Relaxed structures: Pnma LaScO3(001) on P42/mnm SnO2(100)

1 cell of LaScO3(001) on 3 of SnO2(100), with [100] along [01-1]; the film is strained by +1.1% and −3.4% in the plane and +0.9% along its normal. The learned potential PET-MAD placed the film on the substrate, for up to three pairs of terminations. DFT then relaxed up to 6 Å on each side of the interface, with the rest of the substrate held and the rest of the film rigid, and the same atoms of each slab alone.

The interface (14 La, 90 O, 14 Sc and 24 Sn atoms), relaxed in r2SCAN+rVV10:
142
Lattice="3.2048 4.7519 0 -6.4097 4.7519 0 0 0 51.84" pbc="T T F"
O -0.001 1.725 6.545
O -3.206 6.477 6.545
O -0.001 6.477 6.545
Sn -1.603 2.321 7.579
Sn -4.808 7.073 7.579
Sn -1.603 7.073 7.579
O -3.205 3.425 8.438
O 0 3.425 8.438
O -3.205 8.177 8.438
O -4.809 5.725 9.096
O -1.604 5.725 9.096
O 1.601 5.725 9.096
Sn -0.001 0.005 9.981
Sn -3.206 4.757 9.981
Sn -0.001 4.757 9.981
O -4.809 3.822 10.889
O -1.604 3.822 10.889
O 1.601 3.822 10.889
O 0 1.451 11.44
O -3.205 6.203 11.44
O 0 6.203 11.44
Sn -1.602 2.376 12.353
Sn 1.602 2.376 12.353
Sn -1.602 7.128 12.353
O -3.205 3.299 13.276
O 0 3.3 13.276
O -3.205 8.052 13.276
O -4.807 5.676 13.805
O -1.602 5.676 13.805
O 1.602 5.676 13.805
Sn 0 0 14.729
Sn -3.205 4.752 14.729
Sn 0 4.752 14.729
O -4.807 3.828 15.652
O -1.602 3.828 15.652
O 1.602 3.828 15.652
O 0 1.452 16.181
O -3.205 6.204 16.181
O 0 6.204 16.181
Sn -1.602 2.376 17.105
Sn 1.602 2.376 17.105
Sn -1.602 7.128 17.105
O -3.205 3.299 18.028
O 0 3.3 18.028
O -3.205 8.052 18.028
O -4.807 5.676 18.557
O -1.602 5.676 18.557
O 1.602 5.676 18.557
Sn 0 0 19.481
Sn -3.205 4.752 19.481
Sn 0 4.752 19.481
O -4.799 3.813 20.392
O -1.604 3.844 20.402
O 1.596 3.809 20.372
O -0.032 1.445 20.947
O -3.202 6.171 20.935
O 0.028 6.202 20.964
Sn 1.58 2.36 21.823
Sn -1.584 7.093 21.846
Sn -1.604 2.45 21.889
O -3.198 8.051 22.625
O 0.01 3.392 22.732
O -3.231 3.332 22.841
O -4.825 5.718 23.317
O -1.616 5.741 23.41
O 1.64 5.811 23.372
Sn -3.218 9.415 24.046
Sn 0.021 4.793 24.271
Sn -3.235 4.772 24.353
O 1.664 3.759 24.959
O -4.991 3.944 25.242
O -1.56 3.904 25.313
O 0.334 5.839 25.995
O -3.433 5.994 25.951
Sc -1.739 2.547 26.979
O 0.161 1.685 27.16
Sc -4.792 4.945 27.157
La 1.421 3.822 27.317
La -1.641 6.195 27.336
O -3.497 3.382 27.512
O -2.814 8.376 28.229
O -1.058 4.043 28.479
O 1.044 6.07 28.645
O -3.944 5.704 28.894
O 1.322 3.436 29.651
La 0.021 1.467 29.933
La -3.19 3.664 29.898
Sc 0.042 4.969 30.071
Sc -3.292 7.372 30.058
O -1.478 6.375 30.317
O -2.636 8.99 31.189
O 1.245 6.047 31.342
O -0.355 3.728 31.693
O -4.231 6.621 31.727
O -3.138 3.94 32.316
La 1.7 3.969 32.841
Sc -1.642 2.596 32.891
Sc -4.846 4.971 32.893
La -1.776 5.971 32.944
O -0.14 1.255 33.467
O 0.281 6.208 34.091
O -2.257 8.069 34.057
O -1.325 3.837 34.554
O -3.862 5.695 34.591
O 1.462 3.631 35.179
La -3.381 3.595 35.703
La 0.098 1.593 35.806
Sc -0.038 4.971 35.755
Sc -3.244 7.345 35.755
O -1.536 6.314 36.33
O -2.63 8.997 36.921
O 1.243 6.11 36.952
O -0.355 3.728 37.419
O -4.231 6.621 37.453
O -3.138 3.94 38.042
Sc -1.642 2.596 38.617
La 1.7 3.969 38.566
Sc -4.846 4.971 38.618
La -1.776 5.971 38.67
O -0.14 1.255 39.192
O 0.281 6.208 39.817
O -2.257 8.069 39.783
O -1.366 3.89 40.212
O -3.873 5.676 40.327
O 1.48 3.645 40.879
La 0.043 1.527 41.533
La -3.374 3.601 41.451
Sc -0.042 4.949 41.451
Sc -3.28 7.32 41.468
O -1.55 6.299 42.007
O -2.517 8.972 42.553
O -0.416 3.468 42.823
O 1.087 6.011 42.861
O -4.213 6.568 43.224
O -3.156 3.918 44.031
Sc -5.007 4.856 44.305
La -1.781 6.127 44.318
Sc -1.42 2.788 44.354
La 1.594 3.973 44.391
O -0.206 1.245 44.846
O -2.654 8.007 45.223
O -0.533 4.391 45.304

The strained slab of Pnma LaScO3(001) alone (14 La, 42 O and 14 Sc atoms), relaxed in r2SCAN+rVV10:
70
Lattice="3.2048 4.7519 0 -6.4097 4.7519 0 0 0 33.6" pbc="T T F"
O 0.442 5.561 7.255
O -3.853 6.687 7.32
O -3.079 3.948 7.72
Sc -1.867 2.4 8.187
La 1.669 3.802 8.241
Sc -4.697 5.082 8.229
La -1.688 5.976 8.184
O -0.12 1.293 8.515
O -2.286 8.13 9.324
O -1.133 3.911 9.67
O 0.353 6.474 9.741
O -3.975 5.728 9.982
O 1.487 3.665 10.557
La -3.328 3.676 11.018
La 0.07 1.583 11.081
Sc -0.038 4.991 11.104
Sc -3.218 7.371 11.086
O -1.586 6.261 11.65
O -2.604 9.015 12.215
O 1.271 6.064 12.339
O -0.364 3.729 12.739
O -4.239 6.622 12.773
O -3.146 3.942 13.361
Sc -1.65 2.598 13.936
La 1.692 3.971 13.886
Sc -4.855 4.973 13.938
La -1.784 5.972 13.99
O -0.148 1.257 14.512
O 0.273 6.209 15.136
O -2.265 8.071 15.102
O -1.333 3.838 15.599
O -3.87 5.697 15.637
O 1.454 3.633 16.224
La -3.389 3.597 16.749
Sc -0.046 4.972 16.8
Sc -3.252 7.347 16.8
La 0.09 1.595 16.852
O -1.544 6.316 17.375
O 1.235 6.112 17.997
O -2.638 8.999 17.966
O -0.364 3.729 18.464
O -4.239 6.622 18.498
O -3.146 3.942 19.087
La 1.692 3.971 19.612
Sc -1.65 2.598 19.662
Sc -4.855 4.973 19.664
La -1.784 5.972 19.716
O -0.148 1.257 20.238
O -2.265 8.071 20.828
O 0.273 6.209 20.862
O -1.374 3.892 21.257
O -3.881 5.678 21.373
O 1.472 3.646 21.925
La -3.382 3.602 22.497
Sc -0.05 4.951 22.496
Sc -3.288 7.321 22.514
La 0.035 1.529 22.578
O -1.558 6.3 23.053
O -2.525 8.974 23.598
O -0.424 3.47 23.868
O 1.079 6.013 23.907
O -4.221 6.57 24.27
O -3.164 3.92 25.076
Sc -1.429 2.789 25.399
La 1.586 3.974 25.436
Sc -5.015 4.857 25.351
La -1.789 6.129 25.363
O -0.214 1.246 25.892
O -0.541 4.393 26.349
O -2.662 8.009 26.268

The interface (14 La, 90 O, 14 Sc and 24 Sn atoms), relaxed in r2SCAN+rVV10:
142
Lattice="3.2048 4.7519 0 -6.4097 4.7519 0 0 0 51.84" pbc="T T F"
O -0.001 1.725 6.625
O -3.206 6.477 6.625
O -0.001 6.477 6.625
Sn -1.603 2.321 7.659
Sn -4.808 7.073 7.659
Sn -1.603 7.073 7.659
O -3.205 3.425 8.518
O 0 3.425 8.518
O -3.205 8.177 8.518
O -4.809 5.725 9.176
O -1.604 5.725 9.176
O 1.601 5.725 9.176
Sn -0.001 0.005 10.06
Sn -3.206 4.757 10.06
Sn -0.001 4.757 10.06
O -4.809 3.822 10.968
O -1.604 3.822 10.968
O 1.601 3.822 10.968
O 0 1.451 11.52
O -3.205 6.203 11.52
O 0 6.203 11.52
Sn -1.602 2.376 12.432
Sn 1.602 2.376 12.432
Sn -1.602 7.128 12.432
O -3.205 3.299 13.356
O 0 3.3 13.356
O -3.205 8.052 13.356
O -4.807 5.676 13.885
O -1.602 5.676 13.885
O 1.602 5.676 13.885
Sn 0 0 14.808
Sn -3.205 4.752 14.808
Sn 0 4.752 14.808
O -4.807 3.828 15.732
O -1.602 3.828 15.732
O 1.602 3.828 15.732
O 0 1.452 16.261
O -3.205 6.204 16.261
O 0 6.204 16.261
Sn -1.602 2.376 17.184
Sn 1.602 2.376 17.184
Sn -1.602 7.128 17.184
O -3.205 3.299 18.108
O 0 3.3 18.108
O -3.205 8.052 18.108
O -4.807 5.676 18.637
O -1.602 5.676 18.637
O 1.602 5.676 18.637
Sn 0 0 19.56
Sn -3.205 4.752 19.56
Sn 0 4.752 19.56
O -4.807 3.83 20.478
O -1.595 3.819 20.474
O 1.595 3.823 20.462
O -0.016 1.437 21.037
O -3.191 6.208 20.999
O 0.001 6.187 21.029
Sn -1.612 2.386 21.945
Sn 1.604 2.377 21.896
Sn -1.596 7.13 21.946
O -3.195 3.337 22.807
O -3.229 8.095 22.777
O 0.011 3.292 22.881
O -4.767 5.749 23.383
O -1.615 5.675 23.404
O 1.572 5.717 23.454
Sn -6.389 4.764 24.222
Sn -0.022 4.715 24.344
Sn -3.213 4.761 24.316
O -4.819 3.678 24.97
O -1.662 3.734 25.275
O 1.672 3.927 25.397
O 0.297 1.163 25.869
O -0.288 5.998 25.938
O -3.262 5.82 26.215
Sc 1.562 2.368 26.861
La -1.577 1.491 27.085
Sc -1.566 4.847 27.071
La -1.675 8.305 27.21
O -0.073 3.473 27.64
O -2.792 3.666 28.287
O -5.229 5.648 28.427
O -3.733 8.019 28.52
O -1.274 6.118 28.666
O 1.506 5.847 29.428
Sc 0.022 0.079 29.926
La -3.318 5.888 29.871
Sc -3.195 2.442 29.966
La 0.141 3.777 29.952
O -4.725 3.727 30.49
O 0.614 1.706 31.119
O -1.925 3.582 31.131
O 2.221 4.076 31.623
O -0.313 5.935 31.589
O -3.096 6.148 32.212
La -1.463 1.425 32.736
Sc 1.605 2.427 32.788
Sc -1.6 4.803 32.786
La -1.734 8.178 32.84
O -0.097 3.463 33.362
O -2.882 3.663 33.986
O -5.42 5.525 33.953
O -1.283 6.044 34.449
O -3.82 7.902 34.487
O 1.505 5.839 35.075
La -3.339 5.803 35.599
Sc 0.003 0.049 35.65
Sc -3.201 2.426 35.65
La 0.14 3.801 35.702
O -4.699 3.77 36.225
O 0.617 1.701 36.817
O -1.92 3.566 36.847
O 2.221 4.076 37.349
O -0.313 5.935 37.315
O -3.096 6.148 37.937
La -1.463 1.425 38.462
Sc 1.605 2.427 38.514
Sc -1.6 4.803 38.512
La -1.734 8.178 38.566
O -0.097 3.463 39.088
O -2.882 3.663 39.712
O -5.42 5.525 39.678
O -1.299 6.069 40.148
O -3.785 7.892 40.194
O 1.487 5.826 40.799
Sc -0.014 0.045 41.369
Sc -3.213 2.406 41.379
La 0.141 3.804 41.399
La -3.316 5.817 41.359
O -4.671 3.818 41.953
O 0.708 1.711 42.436
O -1.937 3.63 42.477
O 2.225 3.982 43.025
O -0.474 5.92 42.982
O -3.125 6.15 44.076
Sc 1.386 2.293 44.199
Sc -1.694 4.553 44.207
La -1.761 8.273 44.24
La 1.457 5.856 44.413
O 0.147 3.874 44.83
O 0.484 0.727 45.091
O -2.868 3.162 45.086

The strained slab of Pnma LaScO3(001) alone (14 La, 42 O and 14 Sc atoms), relaxed in r2SCAN+rVV10:
70
Lattice="3.2048 4.7519 0 -6.4097 4.7519 0 0 0 32" pbc="T T F"
O -0.238 0.195 6.56
O -3.313 2.518 6.562
O -3.107 6.554 6.84
La -4.424 4.566 7.234
La -1.202 2.166 7.411
Sc 2.055 3.377 7.443
Sc -1.267 5.861 7.429
O 0.175 4.291 7.568
O -5.217 6.471 8.615
O -2.452 4.475 8.655
O -1.021 6.783 9.166
O -3.668 8.714 9.204
O -1.49 1.859 9.702
La -3.1 6.619 10.247
Sc 0.248 0.868 10.279
Sc -2.958 3.254 10.267
La 0.34 4.593 10.277
O -4.459 4.582 10.825
O 0.829 2.529 11.452
O -1.678 4.367 11.497
O -0.079 6.754 11.94
O 2.456 4.896 11.974
O -2.861 6.967 12.563
La -1.228 2.244 13.088
Sc 1.84 3.246 13.139
Sc -1.365 5.622 13.138
La -4.704 4.245 13.191
O 0.137 4.282 13.713
O -2.647 4.482 14.338
O -5.185 6.344 14.304
O -1.048 6.863 14.8
O -3.585 8.722 14.838
O -1.465 1.906 15.426
Sc 0.238 0.868 16.002
Sc -2.966 3.245 16.002
La -3.104 6.622 15.95
La 0.374 4.62 16.053
O -4.464 4.589 16.576
O 0.851 2.52 17.168
O -1.685 4.385 17.199
O 2.456 4.896 17.7
O -0.079 6.754 17.666
O -2.861 6.967 18.288
La -1.228 2.244 18.813
Sc 1.84 3.246 18.865
La -4.704 4.245 18.917
Sc -1.365 5.622 18.863
O 0.137 4.282 19.439
O -5.185 6.344 20.03
O -2.647 4.482 20.064
O -1.065 6.888 20.5
O -3.55 8.711 20.545
O -1.484 1.893 21.15
Sc 0.221 0.864 21.72
Sc -2.978 3.225 21.73
La -3.081 6.637 21.71
La 0.375 4.623 21.75
O -4.436 4.637 22.304
O 0.943 2.53 22.788
O -1.702 4.449 22.828
O -0.24 6.739 23.333
O 2.46 4.801 23.376
O -2.89 6.969 24.427
Sc 1.621 3.112 24.55
La -4.731 4.34 24.592
Sc -1.459 5.372 24.558
La -1.513 1.923 24.764
O 0.382 4.694 25.181
O 0.719 1.546 25.443
O -2.633 3.981 25.438
